Relaxed structures from a DFT study of gaseous WBr6; name: tungsten hexabromide

They can include metastable forms and fragments. An ion may have rearranged or come apart. Learned potentials proposed many of the starting structures.

The neutral form of WBr6 (6 Br and 1 W atoms, singlet), relaxed in ωB97X-D3(BJ):
7
pbc="F F F"
W 0 0 0
Br -1.659 -1.697 -0.517
Br 1.621 -1.161 -1.386
Br 1.659 1.697 0.517
Br -1.621 1.161 1.387
Br 0.721 -1.292 1.926
Br -0.721 1.292 -1.927

The cation of WBr6 (6 Br and 1 W atoms, charge +1, doublet), relaxed in ωB97X-D3(BJ):
7
pbc="F F F"
W 0.042 0.435 0.556
Br 0.008 -2.554 -2.029
Br 2.222 -0.338 0.226
Br -0.529 2.477 -0.481
Br -1.725 -1.009 1.053
Br 0.349 1.305 2.707
Br -0.368 -0.316 -2.033

The anion of WBr6 (6 Br and 1 W atoms, charge -1, doublet), relaxed in ωB97X-D3(BJ):
7
pbc="F F F"
W 0 0.002 0.001
Br -1.169 -0.164 2.171
Br 2.139 -0.589 1.086
Br 0.455 2.406 0.418
Br -2.139 0.593 -1.084
Br 1.165 0.154 -2.172
Br -0.45 -2.403 -0.42
